Relaxed structures: CoCu on amorphous HfSiO4

The learned potential PET-MAD made the oxide and the electrode by melting and quenching. DFT then relaxed the atoms toward forces of 0.1 eV/Å.

A periodic stack of oxide and electrode (Co53Cu53Hf19O76Si19), relaxed in r2SCAN:
220
Lattice="10.5 0 0 0 10.5 0 0 0 27.2889" pbc="T T T"
O 4.986 2.55 0.029
O 9.723 7.447 0.038
O 3.315 0.497 0.102
Hf 7.963 5.916 0.229
O 1.025 9.581 0.341
O 9.817 2.655 0.406
O 4.137 8.126 0.469
O 6.548 4.606 0.633
Si 5.3 3.704 1.089
O 3.87 4.585 1.25
O 9.047 10.284 1.384
Hf 0.497 6.604 1.605
O 2.564 6.569 1.814
O 7.225 7.17 1.774
Si 1.333 9.725 1.943
Hf 9.549 1.646 2.006
O 9.34 5.536 2.013
Hf 7.408 9.14 1.966
Si 4.258 8.642 2.073
O 5.55 9.65 2.123
O 2.858 9.416 2.33
O 1.272 4.482 2.353
Si 2.777 5.065 2.419
O 0.359 8.529 2.537
O 0.883 0.684 2.552
O 5.547 3.208 2.595
O 7.703 1.745 2.759
O 4.617 7.43 3.075
Si 6.844 2.885 3.536
O 10.115 2.607 3.686
O 7.752 4.266 3.687
O 8.295 8.424 3.737
Hf 10.13 4.682 3.849
Hf 7.43 6.351 3.78
O 0.691 6.481 3.773
O 3.39 4.989 3.924
Hf 1.152 1.496 4.591
Hf 10.143 8.06 4.573
O 3.067 1.667 4.755
O 6.229 2.399 4.943
O 9.069 6.184 4.886
O 3.614 8.99 4.928
O 0.741 9.909 4.887
O 1.163 3.918 5.107
O 6.07 6.412 5.095
Hf 4.222 7.11 5.067
Si 2.574 4.65 5.37
Hf 4.601 2.048 5.982
O 2.57 6.154 5.975
O 3.592 3.787 6.258
O 0.544 1.165 6.479
Si 3.767 9.433 6.476
O 10.166 8.609 6.6
Si 0.672 9.975 6.64
O 4.667 0.237 6.696
O 4.512 8.058 6.983
O 2.256 9.659 7.092
Cu 1.912 5.7 7.875
Cu 10.444 1.542 8.332
Cu 3.053 3.316 8.254
Cu 5.924 3.317 8.545
Cu 4.388 5.417 8.512
Co 9.901 9.309 8.533
Cu 0.533 3.869 8.895
Co 4.898 7.827 8.876
Cu 8.434 3.043 9.123
Cu 2.893 9.552 9.181
Co 7.676 9.427 9.308
Co 4.355 1.488 9.389
Cu 6.652 5.822 9.403
Co 2.812 7.128 9.531
Co 0.477 6.115 9.775
Cu 8.668 7.269 9.891
Co 0.755 8.223 9.89
Co 8.909 0.829 10.02
Co 5.405 10.041 9.991
Cu 0.918 0.176 10.118
Co 6.612 1.624 10.199
Co 2.488 4.854 10.159
Co 4.373 3.71 10.258
Co 2.407 2.296 10.413
Co 8.999 4.922 10.524
Co 0.096 2.338 10.645
Co 6.309 8.049 10.682
Co 4.573 6.137 10.784
Co 6.714 3.857 10.853
Co 9.501 9.293 10.932
Co 3.971 8.382 11.078
Co 3.306 0.144 11.225
Co 0.547 4.487 11.304
Co 7.355 10.275 11.318
Co 8.549 2.775 11.569
Co 2.039 6.676 11.589
Co 4.522 2.01 11.716
Cu 7.237 6.078 11.755
Co 1.55 9.066 11.854
Cu 10.09 6.969 11.991
Co 1.558 1.075 12.34
Co 5.028 4.408 12.31
Co 5.318 10.257 12.313
Cu 9.681 0.747 12.352
Cu 2.656 3.433 12.595
Cu 7.847 8.266 12.634
Cu 6.626 1.865 12.747
Co 9.171 4.814 12.9
Cu 5.286 7.072 12.874
Cu 0.231 2.904 13.046
Co 7.074 4.148 13.239
Co 3.508 8.955 13.198
Cu 3.298 5.693 13.41
Cu 10.033 9.095 13.411
Cu 0.975 5.254 13.46
Co 3.58 0.834 13.58
Cu 7.801 0.016 13.663
Cu 1.538 7.62 13.852
Cu 8.673 2.473 14.056
Co 4.674 2.904 14.069
Cu 7.406 6.448 14.207
Co 1.72 10.017 14.212
Cu 5.815 8.928 14.255
Co 1.755 1.857 14.613
Cu 5.315 5.201 14.632
Cu 9.817 6.817 14.564
Cu 5.71 0.773 14.829
Cu 10.158 0.785 14.853
Co 3.827 7.453 14.969
Co 2.883 3.791 15.206
Cu 8.021 8.711 15.161
Co 0.457 3.78 15.289
Cu 8.689 4.707 15.31
Cu 6.805 2.917 15.393
Co 3.761 9.767 15.438
Cu 1.843 5.928 15.587
Cu 10.336 9.058 15.846
Co 3.618 1.622 15.94
Cu 7.934 0.599 15.98
Co 5.94 7.31 16.006
Co 2.062 8.347 16.294
Co 1.779 0.189 16.416
Cu 9.151 2.647 16.496
Co 4.824 3.546 16.503
Cu 6.681 5.167 16.629
Co 4.223 5.862 16.644
Cu 8.272 6.928 16.625
Cu 6.111 9.572 16.814
Co 1.535 2.517 16.882
Cu 0.078 6.909 17.053
Co 4.152 8.082 17.149
Cu 5.771 1.391 17.273
Cu 10.162 0.646 17.402
Co 0.718 4.617 17.412
Cu 8.528 9.245 17.538
Co 2.876 4.385 17.661
Cu 8.934 4.924 17.804
Co 2.362 6.586 17.811
Cu 3.814 10.4 17.781
Cu 7.185 3.229 17.907
Cu 0.695 9.021 18.194
Co 8.031 1.089 18.252
Cu 3.72 2.282 18.341
Cu 5.29 4.653 18.538
Cu 10.073 2.756 18.626
Cu 1.665 0.917 18.783
O 9.839 9.068 19.905
Hf 3.127 4.71 20.218
O 4.971 5.413 20.326
O 7.699 7.146 20.309
Si 9.023 7.927 20.775
O 1.504 0.852 20.851
O 3.2 2.862 20.912
Hf 10.104 0.252 21.136
O 9.139 1.947 21.442
O 7.542 4.165 21.437
O 1.854 5.601 21.393
O 10.131 6.923 21.351
Hf 6.567 5.859 21.513
Si 2.683 1.585 21.751
O 10.143 4.331 21.98
O 8.588 9.051 21.979
O 3.896 0.576 22.118
Si 8.824 3.415 22.062
Si 0.428 5.752 22.109
O 6.044 9.008 22.611
O 5.213 5.711 23.038
O 7.615 6.856 22.983
Si 7.488 8.437 23.05
O 0.152 10.32 22.958
O 2.04 2.024 23.187
Hf 5.174 0.042 23.469
O 6.628 1.315 23.453
O 8.433 3.236 23.68
O 0.554 6.141 23.689
O 3.198 4.231 23.835
Si 4.682 4.811 24.233
Si 7.024 2.599 24.349
Si 2.178 3.103 24.386
O 5.753 3.583 24.438
Si 0.535 10.086 24.473
O 7.722 8.96 24.604
O 0.683 3.52 24.792
O 2.118 10.079 24.753
O 10.451 8.629 25.091
O 4.522 0.788 25.259
O 5.219 8.909 25.345
O 10.162 0.538 25.53
Hf 0.38 6.646 25.537
O 4.424 5.482 25.707
O 7.673 2.321 25.796
O 2.792 2.626 25.826
Hf 9.534 3.115 25.799
O 2.356 7.594 25.821
Si 6.722 8.48 25.817
O 9.26 5.109 26.123
O 6.922 6.938 26.207
Hf 3.363 9.443 26.154
Si 3.916 1.685 26.477
Hf 9.617 9.532 26.82
Hf 3.294 6.339 27.038
O 1.324 5.723 27.096
O 7.447 9.27 27.091

A periodic stack of oxide and electrode (Co53Cu53Hf19O76Si19), relaxed in r2SCAN:
220
Lattice="10.5 0 0 0 10.5 0 0 0 26.6099" pbc="T T T"
O 5.137 3.642 0.218
O 7.166 5.216 0.196
Si 6.774 3.643 0.329
Si 6.376 6.643 0.28
Si 2.785 9.835 0.342
Si 3.554 4.027 0.359
O 3.212 8.273 0.369
O 3.128 5.605 0.545
O -0.001 5.847 0.753
O 7.34 7.814 0.796
Si 10.219 10.216 0.927
O 6.572 0.078 1.001
O 3.834 0.239 1.206
O 1.381 10.175 1.168
Si 3.629 6.976 1.299
O 5.214 6.681 1.431
O 10.006 1.122 1.7
O 7.462 3.089 1.678
O 3.104 3.347 1.789
O 9.48 9.092 1.77
Si 5.255 0.285 2.001
O 0.401 3.22 2.33
Hf 7.592 9.073 2.29
Hf 0.23 5.21 2.593
O 3.008 7.258 2.748
Hf 1.322 1.335 2.84
O 5.286 1.594 2.917
Hf 8.913 2.521 2.86
O 5.453 9.48 2.982
O 8.046 0.485 3.377
Si 3.141 3.794 3.355
O 2.092 5.008 3.635
O 10.3 6.897 3.578
O 9.162 4.41 3.698
O 1.66 10.205 3.868
O 2.738 2.352 4.048
O 4.577 4.08 4.04
O 7.356 8.176 4.083
O 10.447 1.661 4.302
Hf 3.048 6.73 4.699
O 5.047 6.882 4.685
Hf 4.774 1.926 4.809
O 7.854 2.551 4.8
Si 7.761 0.903 4.921
Hf 5.331 9.025 5.059
Si 10.446 7.028 5.157
O 3.898 0.195 5.32
O 6.286 0.448 5.346
O 1.347 7.794 5.443
Si 7.693 7.495 5.526
O 7.417 5.869 5.572
Hf 2.142 9.768 5.684
Hf 8.859 4.24 5.81
O 10.489 5.515 5.782
Si 10.255 1.327 5.902
Hf 5.369 5.12 5.926
O 9.234 7.819 5.881
O 8.891 0.425 5.97
O 3.642 8.357 6.012
O 3.413 5.391 6.148
O 5.443 3.139 6.248
O 6.672 8.343 6.467
O 0.97 0.554 6.578
O 10.033 2.778 6.579
Cu 0.11 5.331 7.743
Cu 6.282 3.389 8.046
Cu 3.455 5.897 8.021
Cu 3.398 8.393 8.148
Co 8.062 5.139 8.288
Cu 6.924 8.837 8.418
Cu 0.087 2.806 8.555
Cu 9.486 7.201 8.755
Cu 5.751 5.669 8.873
Cu 0.985 8.949 8.853
Cu 1.949 4.379 9.099
Cu 4.89 10.165 9.136
Cu 4.169 1.964 9.383
Co 8.272 3.098 9.435
Co 6.553 1.441 9.494
Cu 1.261 6.678 9.569
Cu 0.334 0.608 9.679
Co 9.943 4.816 9.862
Co 8.589 0.92 10.048
Co 5.115 7.88 10.046
Co 9.102 9.226 9.952
Co 2.627 0.089 10.133
Cu 7.501 7.256 10.16
Co 3.479 6.066 10.332
Co 1.942 2.383 10.351
Co 2.861 8.408 10.405
Co 5.879 3.457 10.494
Co 6.948 9.828 10.597
Co 7.736 4.869 10.67
Co 3.677 3.816 10.835
Co 10.233 2.708 10.927
Co 9.814 6.76 11.149
Co 5.604 5.836 11.273
Cu 0.588 9.122 11.251
Co 1.289 4.834 11.373
Co 4.623 9.73 11.495
Co 5.749 1.308 11.552
Co 3.507 1.387 11.783
Cu 8.046 2.435 11.879
Co 1.193 1.039 11.98
Co 4.063 7.46 12.078
Co 8.684 8.52 12.148
Cu 9.438 0.315 12.205
Co 9.547 4.701 12.226
Cu 1.667 7.133 12.215
Cu 6.315 8.137 12.251
Co 7.889 6.301 12.46
Co 6.572 4.252 12.583
Co 3.472 5.264 12.604
Co 2.14 3.149 12.669
Cu 2.516 9.615 12.704
Co 4.578 3.137 12.933
Co 7.046 10.371 12.894
Co 10.311 2.904 13.307
Co 10.009 6.823 13.418
Co 0.201 8.972 13.641
Cu 4.785 0.213 13.722
Co 6.479 2.087 13.685
Co 1.401 5.122 13.724
Cu 5.631 6.271 13.662
Co 8.179 3.734 14.075
Cu 0.47 0.799 14.233
Cu 2.798 1.414 14.224
Cu 3.992 8.429 14.221
Cu 8.638 1.269 14.252
Co 8.591 9.308 14.311
Co 3.308 3.921 14.666
Cu 6.332 8.397 14.676
Co 5.864 4.144 14.766
Cu 7.918 6.524 14.815
Cu 1.606 7.365 14.803
Cu 3.639 6.189 14.954
Co 1.234 3.11 15.059
Cu 9.955 4.978 15.058
Cu 2.127 9.725 15.178
Co 6.723 0.22 15.315
Cu 4.797 2.108 15.437
Cu 9.922 7.489 15.834
Co 7.163 2.455 15.927
Cu 9.582 2.613 15.964
Co 1.67 5.129 16.145
Co 4.839 9.799 16.097
Cu 10.216 9.954 16.052
Cu 5.835 6.187 16.175
Co 1.292 1.295 16.428
Cu 7.827 4.702 16.397
Co 7.934 8.921 16.404
Co 3.423 8.126 16.617
Co 3.381 0.75 16.715
Cu 3.049 3.204 17.021
Cu 8.333 0.675 17.116
Cu 5.49 3.832 17.141
Cu 3.726 5.758 17.319
Co 7.925 6.947 17.259
Cu 1.361 7.24 17.429
Cu 5.785 1.118 17.471
Cu 10.007 5.53 17.453
Cu 5.795 8.17 17.497
Co 1.683 9.695 17.561
Cu 0.658 3.213 17.696
Cu 9.834 8.652 18.009
Cu 8.438 3.007 18.055
Co 10.467 0.837 18.234
Cu 4.041 9.744 18.394
Cu 1.769 5.081 18.553
Cu 2.389 1.303 18.731
O 9.039 3.974 19.782
O 9.994 0.995 20.207
O 9.139 6.739 20.164
O 2.105 1.958 20.527
Hf 0.186 2.876 20.454
Si 8.448 5.264 20.558
O 6.853 5.277 20.666
O 7.646 0.362 21.287
O 3.852 3.842 21.361
Si 9.165 0.802 21.609
O 6.135 2.526 21.65
Si 9.788 6.885 21.692
Si 2.772 2.759 21.768
O 0.867 7.113 21.859
Hf 5.657 4.44 22.009
O 9.28 5.316 22.034
O 9.265 2.401 22.118
Si 6.484 1.07 22.185
O 1.352 3.571 22.199
O 5.213 0.106 22.35
O 8.965 7.95 22.572
O 9.869 10.412 22.722
O 3.077 1.889 23.13
O 1.998 9.578 23.08
O 4.545 5.752 23.212
O 6.514 7.465 23.164
O 7.001 4.332 23.506
Hf 1.994 7.497 23.454
O 7.284 1.349 23.648
Hf 3.765 10.455 23.689
Si 7.93 7.905 23.829
O 3.978 8.19 23.828
Hf 8.405 3.173 23.925
Si 5.162 7.043 23.943
Hf 1.353 3.506 24.294
Hf 0.485 10.302 24.325
O 1.516 5.696 24.359
O 0.426 1.792 24.471
O 7.662 9.301 24.598
O 9.951 4.247 24.782
O 0.632 8.075 24.785
O 8.548 6.837 24.876
O 5.133 0.229 25.146
Hf 6.973 0.401 25.476
Hf 10.317 6.211 25.457
O 5.569 6.89 25.506
O 2.459 10.359 25.467
O 7.431 2.631 25.788
O 2.685 3.424 25.77
O 9.778 10.299 26.01

A periodic stack of oxide and electrode (Co53Cu53Hf19O76Si19), relaxed in r2SCAN:
220
Lattice="10.5 0 0 0 10.5 0 0 0 26.5751" pbc="T T T"
Hf 5.73 3.105 0.192
O 5.948 6.537 0.195
Si 2 7.126 0.307
O 9.188 8.222 0.26
O 4.204 10.265 0.259
O 9.455 0.611 0.534
O 6.505 9.068 0.604
O 4.251 4.625 0.989
O 2.007 8.591 0.98
Si 5.66 10.41 0.961
Hf 2.536 0.216 1.331
O 9.365 5.98 1.442
Si 6.046 7.668 1.379
O 3.188 2.041 1.693
O 0.654 3.682 1.669
O 2.239 6.18 1.652
O 6.221 3.448 2.011
Hf 2.51 3.935 1.986
O 4.576 7.812 1.994
Si 9.688 0.744 2.152
O 7.216 7.389 2.417
O 5.694 0.243 2.515
O 0.817 0.527 2.568
O 9.177 2.15 2.698
Hf 9.456 4.164 2.665
Hf 9.058 7.951 2.67
O 8.967 9.896 2.694
Hf 2.788 7.681 2.98
O 3.072 9.764 3.194
Si 6.25 4.081 3.526
O 0.761 7.945 3.467
O 5.513 5.545 3.719
O 7.801 4.344 3.802
O 2.575 4.097 3.928
O 10.326 5.158 4.1
Hf 5.202 10.123 4.341
O 5.468 3.008 4.445
Hf 1.783 0.36 4.522
O 3.524 6.907 4.624
O 9.056 7.988 4.643
O 5.646 8.253 4.624
Si 5.149 6.705 4.814
O 1.254 2.135 5.022
Si 0.124 8.151 5.004
O 3.67 0.635 5.247
Si 2.06 3.51 5.351
O 0.704 9.571 5.519
O 6.264 0.567 5.685
Si 10.432 5.441 5.698
O 0.538 6.94 5.978
Hf 5.043 2.182 6.155
O 1.071 4.436 6.234
O 5.806 6.23 6.249
O 3.31 3.234 6.344
O 9.032 5.287 6.461
O 6.377 3.372 7.035
Hf 7.254 5.11 7.236
Cu 7.206 0.496 7.426
Cu 5.508 7.186 7.961
Cu 1.798 0.853 8.414
Cu 9.583 0.914 8.366
Cu 2.942 3.075 8.354
Cu 3.779 5.544 8.646
Cu 5.656 9.56 8.743
Cu 5.38 3.482 8.841
Cu 0.333 9.213 8.811
Cu 9.261 6.753 8.948
Cu 2.004 7.278 9.048
Cu 4.199 1.085 9.075
Cu 8.314 2.994 9.087
Cu 8.199 9.618 9.097
Co 0.346 2.764 9.18
Co 2.961 9.394 9.286
Cu 1.667 4.821 9.427
Co 7.534 5.176 9.737
Cu 6.511 1.065 9.809
Co 4.46 7.852 9.872
Co 9.92 4.612 10.099
Cu 6.963 7.712 10.087
Co 5.468 5.725 10.235
Co 0.552 0.638 10.373
Co 2.258 2.411 10.569
Cu 8.742 1.309 10.674
Co 9.405 8.339 10.678
Co 0.549 6.54 10.788
Cu 6.453 3.259 10.881
Co 4.01 3.968 10.853
Co 3.175 6.249 10.928
Co 2.83 0.227 10.954
Co 1.148 8.855 11.048
Co 5.068 9.877 11.157
Co 8.742 6.246 11.316
Co 0.142 2.741 11.426
Co 4.521 1.706 11.45
Cu 7.514 9.901 11.477
Co 3.244 8.552 11.714
Cu 8.52 3.781 11.79
Co 1.892 4.461 11.774
Co 5.188 7.305 12.018
Cu 9.873 10.089 12.23
Co 6.524 5.377 12.255
Co 1.313 0.981 12.511
Co 6.548 1.391 12.482
Co 10.391 5.137 12.602
Cu 7.584 7.845 12.582
Cu 1.891 6.883 12.828
Co 5.177 3.433 12.883
Co 3.912 5.359 12.936
Cu 10.045 7.702 12.941
Co 3.685 0.005 13.04
Co 8.845 1.686 13.007
Cu 2.865 2.651 13.127
Cu 5.973 9.7 13.531
Co 8.324 5.662 13.564
Cu 1.539 9.226 13.564
Co 0.333 2.98 13.664
Co 7.309 3.4 13.771
Co 3.893 8.115 13.87
Co 1.801 4.818 14.073
Cu 8.466 9.559 14.139
Co 4.924 1.577 14.249
Co 10.393 0.726 14.333
Co 5.791 5.085 14.418
Cu 6.235 7.389 14.424
Co 7.213 1.228 14.712
Cu 2.267 0.747 14.851
Co 3.898 3.905 14.939
Co 10.094 4.784 14.935
Co 0.764 6.925 14.883
Co 3.362 6.22 15.095
Co 8.957 7.136 15.111
Co 9.156 2.534 15.166
Cu 4.345 10.04 15.476
Co 1.679 3.007 15.583
Cu 0.044 9.179 15.568
Co 6.001 3.129 15.714
Cu 7.86 4.723 15.742
Cu 2.437 8.48 15.86
Cu 6.8 9.307 15.949
Co 8.793 0.398 16.217
Co 1.318 5.334 16.305
Cu 4.782 7.81 16.339
Co 0.426 1.275 16.468
Cu 3.752 1.912 16.47
Cu 5.079 5.377 16.728
Cu 7.043 6.87 16.689
Cu 5.958 0.932 16.792
Co 10.332 3.53 16.953
Co 7.815 2.541 17.077
Co 3.027 4.196 17.103
Cu 2.346 0.009 17.235
Cu 8.773 8.468 17.16
Cu 9.377 5.874 17.272
Cu 0.634 7.536 17.318
Cu 2.962 6.619 17.529
Co 1.745 2.515 17.927
Cu 5.322 3.16 17.937
Cu 10.497 9.922 17.937
Cu 7.112 4.787 17.965
Cu 7.749 0 18.197
Cu 9.605 1.628 18.396
Cu 0.957 5.09 18.566
Cu 9.112 3.933 18.891
O 4.246 0.425 19.919
O 2.217 2.263 19.895
O 4.917 3.092 19.903
Si 3.802 1.94 20.128
O 3.295 8.518 20.203
O 7.553 2.777 21.075
O 2.003 6.133 21.093
Si 3.219 7.216 21.089
O 4.673 6.481 21.221
Hf 3.873 9.909 21.625
O 10.139 1.883 21.669
Hf 5.8 3.183 21.727
Hf 1.505 1.995 21.797
O 3.824 1.95 21.855
O 8.172 10.18 22.138
O 1.863 0.027 22.231
O 5.711 9.316 22.194
Hf 8.379 1.618 22.438
O 1.752 3.893 22.533
O 6.673 5.192 22.457
Si 1.387 5.463 22.451
O 10.337 5.809 22.599
Si 5.212 5.891 22.626
O 3.037 8.005 22.559
O 4.411 4.451 22.727
Si 7.193 9.101 22.832
O 7.775 7.596 22.902
O 6.226 1.744 23.093
Hf 8.523 5.782 23.351
O 8.588 3.659 23.64
O 2.315 5.893 23.77
O 3.854 10.34 23.814
O 4.793 6.863 23.873
O 1.719 1.965 24.052
Si 3.178 7.285 24.093
Hf 3.328 3.586 24.223
Hf 1.748 10.232 24.255
O 7.038 9.617 24.444
Hf 5.475 0.576 24.54
O 8.471 1.342 24.593
O 10.339 9.783 24.551
O 2.332 8.427 24.867
O 4.46 2.219 25.139
Si 8.678 2.892 25.08
O 4.939 4.616 25.265
O 8.799 6.062 25.262
Si 1.182 2.399 25.61
O 10.193 2.967 25.654
Hf 8.804 9.948 25.7
O 2.194 3.631 25.906
O 3.351 6.646 25.957
O 7.549 3.438 26.08
O 0.673 6.617 26.141
O 1.546 0.895 26.188
Si 4.623 5.701 26.427
Si 9.592 6.655 26.54
O 6.312 1.064 26.553

A periodic stack of oxide and electrode (Co53Cu53Hf19O76Si19), relaxed in r2SCAN:
220
Lattice="10.5 0 0 0 10.5 0 0 0 26.7738" pbc="T T T"
O 9.168 3.381 0.11
Si 8.727 8.719 0.389
O 1.753 2.984 0.588
O 5.323 7.407 0.62
O 1.157 0.24 0.737
Hf 7.4 3.998 0.707
O 8.468 10.318 0.681
O 4.08 1.555 1.098
Hf 0.002 4.215 1.229
O 2.428 7.761 1.341
O 6.959 1.976 1.612
O 8.586 7.849 1.736
Si 7.429 0.405 1.767
Hf 4.54 8.803 1.784
O 6.088 10.009 1.815
O 5.624 4.267 1.873
Hf 1.945 1.48 2.009
O 8.666 4.929 2.04
O 0.5 6.11 2.515
O 0.207 2.607 2.559
Hf 5.089 2.375 2.738
Si 1.917 6.944 2.679
O 3.111 10.124 2.681
O 3.119 5.928 3.082
O 8.251 0.294 3.22
Hf 8.938 6.607 3.199
O 3.109 2.786 3.338
Hf 5.126 5.613 3.362
O 5.093 7.802 3.424
O 1.037 0.41 3.733
O 7.053 6.199 3.794
O 1.627 8.187 3.757
O 5.238 0.984 4.047
Si 2.182 9.736 3.976
Hf 9.941 1.803 4.275
O 5.656 3.682 4.349
O 8.392 8.34 4.357
O 8.184 2.717 4.514
Si 8.19 9.918 4.62
Hf 6.346 7.747 5.127
Hf 2.512 3.343 5.245
O 9.553 5.964 5.213
O 6.731 9.816 5.347
O 3.042 9.943 5.32
O 0.668 2.82 5.374
Si 6.868 3.153 5.35
O 4.976 6.054 5.365
O 9.331 0.178 5.475
Hf 4.875 0.349 5.888
O 2.275 5.275 5.879
O 3.582 1.943 6.02
O 6.305 1.966 6.313
O 7.366 4.406 6.269
Si 8.418 5.617 6.39
O 4.904 8.415 6.487
O 7.533 6.963 6.606
O 1.962 7.717 6.566
Hf 0.687 6.198 6.736
Hf 3.712 6.754 6.725
Cu 9.898 0.247 7.389
Cu 2.425 9.485 7.41
O 9.474 5.29 7.561
Co 3.558 2.482 7.801
Co 5.814 2.135 8.135
Cu 7.559 8.237 8.134
Cu 2.342 4.531 8.249
Cu 4.806 8.478 8.64
Cu 1.571 0.967 8.682
Cu 7.092 4.114 8.679
Cu 3.919 0.356 8.809
Cu 0.487 9.087 8.784
Cu 6.333 10.375 8.898
Co 4.67 4.068 8.958
Co 0.038 4.451 8.958
Co 9.696 1.835 9.163
Cu 3.441 6.367 9.315
Co 1.099 6.706 9.325
Cu 5.735 6.204 9.362
Cu 8.683 10.153 9.463
Co 7.443 1.933 9.682
Cu 9.293 7.786 9.744
Co 2.982 2.918 9.942
Co 2.633 8.74 9.944
Cu 7.827 5.901 10.169
Co 0.834 2.614 10.347
Cu 6.875 8.323 10.346
Co 8.852 3.671 10.35
Cu 5.095 1.963 10.508
Co 1.766 4.802 10.644
Cu 0.444 0.043 10.689
Co 10.12 5.734 10.752
Co 4.706 9.818 10.774
Co 4.584 7.653 11.008
Cu 2.743 0.86 11.138
Cu 6.475 3.92 11.071
Cu 6.926 0.144 11.27
Cu 4.193 4.915 11.272
Cu 0.536 8.058 11.366
Cu 9.065 1.48 11.477
Co 2.539 6.833 11.512
Cu 8.928 9.529 11.912
Co 0.004 3.767 12.057
Cu 8.481 7.272 12.064
Cu 6.189 6.094 12.18
Co 2.525 3.269 12.269
Co 8.494 4.911 12.29
Co 2.928 9.179 12.278
Co 4.897 0.666 12.497
Cu 0.734 1.573 12.663
Co 6.844 2.053 12.7
Co 0.772 5.739 12.704
Cu 6.26 8.536 12.654
Co 4.789 3.212 13.051
Cu 0.561 9.696 13.052
Co 4.186 7.27 13.213
Co 8.971 2.914 13.435
Co 2.897 5.281 13.415
Cu 2.933 1.34 13.714
Co 6.933 4.061 13.738
Co 1.919 7.553 13.671
Cu 9.174 0.568 13.833
Co 10.103 7.38 13.815
Co 6.787 0.006 13.856
Co 4.49 9.626 14.133
Cu 7.586 6.428 14.199
Co 8.21 8.759 14.227
Cu 1.091 3.449 14.311
Co 9.558 4.973 14.289
Co 5.082 5.364 14.368
Co 2.294 9.59 14.609
Co 5.217 1.492 14.663
Co 0.887 0.831 14.997
Co 7.446 2.004 15.002
Co 3.476 3.556 14.975
Co 1.042 5.836 15.015
Co 5.59 7.713 14.97
Co 3.319 6.616 15.34
Co 10.206 9.288 15.282
Co 9.737 2.4 15.524
Co 5.728 3.519 15.62
Co 9.456 6.719 15.872
Co 5.878 9.883 15.947
Cu 8.112 4.157 16.037
Co 1.399 7.898 16.037
Co 8.159 10.486 15.966
Cu 3.473 0.822 16.129
Co 3.654 8.742 16.142
Cu 6.721 5.954 16.388
Cu 7.612 8.172 16.476
Cu 1.592 2.432 16.588
Cu 10.396 4.371 16.635
Cu 2.278 4.792 16.812
Co 1.543 10.039 16.816
Co 10.083 0.604 16.866
Cu 4.574 5.322 16.956
Cu 5.901 1.47 17.112
Cu 3.971 2.959 17.311
Cu 8.204 2.076 17.385
Cu 5.392 7.756 17.453
Cu 9.871 8.632 17.509
Cu 0.588 6.428 17.681
Cu 6.396 3.837 17.829
Cu 2.981 7.063 17.752
Cu 8.567 6.459 18.015
Cu 4.514 10.05 17.954
Cu 7.136 9.947 18.081
O 0.297 4.549 19.801
O 8.521 6.435 20.078
O 7.276 9.382 20.059
O 8.285 3.803 20.199
O 2.802 3.213 20.291
Si 9.334 5.021 20.401
O 5.134 0.502 20.775
Si 1.576 4.167 20.786
O 5.798 3.35 20.933
Si 6.696 0.088 20.998
O 7.624 1.415 21.001
Si 7.353 2.996 21.246
Hf 4.258 2.257 21.336
O 2.133 5.603 21.31
Hf 7.621 7.805 21.355
O 9.634 5.168 21.96
O 0.968 3.364 22.085
O 5.996 7.035 22.115
O 2.01 8.146 22.072
O 6.995 9.786 22.445
O 2.289 1.203 22.623
Si 2.115 6.612 22.569
O 7.715 3.388 22.783
O 8.971 7.541 22.756
O 3.464 3.372 23.008
Hf 2.439 9.741 23.132
O 5.406 1.705 23.178
Si 1.937 2.713 23.188
Si 9.681 6.144 23.224
O 3.586 6.431 23.312
Si 5.204 6.497 23.433
O 0.789 6.312 23.538
O 4.299 9.49 23.539
O 5.84 4.963 23.675
Hf 5.842 10.482 23.993
Si 7.383 4.327 24.064
O 8.619 5.376 24.253
Hf 4.741 3.164 24.638
O 1.416 3.024 24.671
O 5.662 7.299 24.755
O 1.646 9.373 24.77
O 3.744 1.538 25.284
O 6.777 3.376 25.276
O 3.508 4.249 25.703
O 5.875 0.436 25.934
Si 1.952 3.874 26
O 7.556 8.266 26.114
Si 6.391 7.128 26.231
O 0.968 5.078 26.426
Si 4.352 0.672 26.517
O 7.013 5.67 26.468
O 10.193 8.467 26.578
Hf 1.555 9.063 26.718
O 3.69 9.717 26.768
